Relaxed crystal structures

BaPbTi2O6 (I4mm), relaxed in PBE:
{"group": "I4mm", "cell": {"a": 5.486, "c": 9.428}, "sites": [["Ba", "2a", 0, 0, 0], ["Pb", "2a", 0, 0, 0.5388], ["Ti", "4b", 0, 0.5, 0.2511], ["O", "4b", 0, 0.5, 0.4371], ["O", "8c", 0.2535, 0.2535, 0.2035]]}

BaPbZr2O6 (R3), relaxed in PBE:
{"group": "R3", "cell": {"a": 5.948, "c": 14.683}, "sites": [["Ba", "3a", 0, 0, 0.261], ["Pb", "3a", 0, 0, 0.7824], ["Zr", "3a", 0, 0, 0.0101], ["Zr", "3a", 0, 0, 0.5059], ["O", "9b", 0.5349, 0.0129, 0.2454], ["O", "9b", 0.4676, 0.0031, 0.7505]]}

BaPbV2O6 (Fm-3m), relaxed in PBE:
{"group": "Fm-3m", "cell": {"a": 7.851}, "sites": [["Ba", "4a", 0, 0, 0], ["Pb", "4b", 0.5, 0.5, 0.5], ["V", "8c", 0.25, 0.25, 0.25], ["O", "24d", 0, 0.25, 0.25]]}

BaPbMn2O6 (P63/mmc), relaxed in PBE:
{"group": "P6_3/mmc", "cell": {"a": 5.6, "c": 9.266}, "sites": [["Pb", "2a", 0, 0, 0], ["Ba", "2c", "1/3", "2/3", 0.25], ["Mn", "4f", "1/3", "2/3", 0.6131], ["O", "6g", 0.5, 0, 0], ["O", "6h", 0.1859, 0.3718, 0.75]]}

Ba2PbTiO6 (Fm-3m), relaxed in PBE:
{"group": "Fm-3m", "cell": {"a": 8.344}, "sites": [["Ba", "8c", 0.25, 0.25, 0.25], ["Ti", "4a", 0, 0, 0], ["Pb", "4b", 0.5, 0.5, 0.5], ["O", "24e", 0.2376, 0, 0]]}

BaPbHf2O6 (R3m), relaxed in PBE:
{"group": "R3m", "cell": {"a": 5.925, "c": 14.642}, "sites": [["Ba", "3a", 0, 0, 0.259], ["Pb", "3a", 0, 0, 0.7815], ["Hf", "3a", 0, 0, 0.008], ["Hf", "3a", 0, 0, 0.5033], ["O", "9b", 0.5065, 0.4935, 0.2443], ["O", "9b", 0.5016, 0.4984, 0.7494]]}

Ba2PbMnO6 (Fm-3m), relaxed in PBE:
{"group": "Fm-3m", "cell": {"a": 8.255}, "sites": [["Ba", "8c", 0.25, 0.25, 0.25], ["Mn", "4a", 0, 0, 0], ["Pb", "4b", 0.5, 0.5, 0.5], ["O", "24e", 0.2348, 0, 0]]}

Ba2PbGeO6 (Fm-3m), no spin, relaxed in PBE:
{"group": "Fm-3m", "cell": {"a": 8.302}, "sites": [["Ba", "8c", 0.25, 0.25, 0.25], ["Ge", "4a", 0, 0, 0], ["Pb", "4b", 0.5, 0.5, 0.5], ["O", "24e", 0.2346, 0, 0]]}

Ba2PbPtO6 (Fm-3m), relaxed in PBE:
{"group": "Fm-3m", "cell": {"a": 8.476}, "sites": [["Ba", "8c", 0.25, 0.25, 0.25], ["Pt", "4a", 0, 0, 0], ["Pb", "4b", 0.5, 0.5, 0.5], ["O", "24e", 0.2393, 0, 0]]}
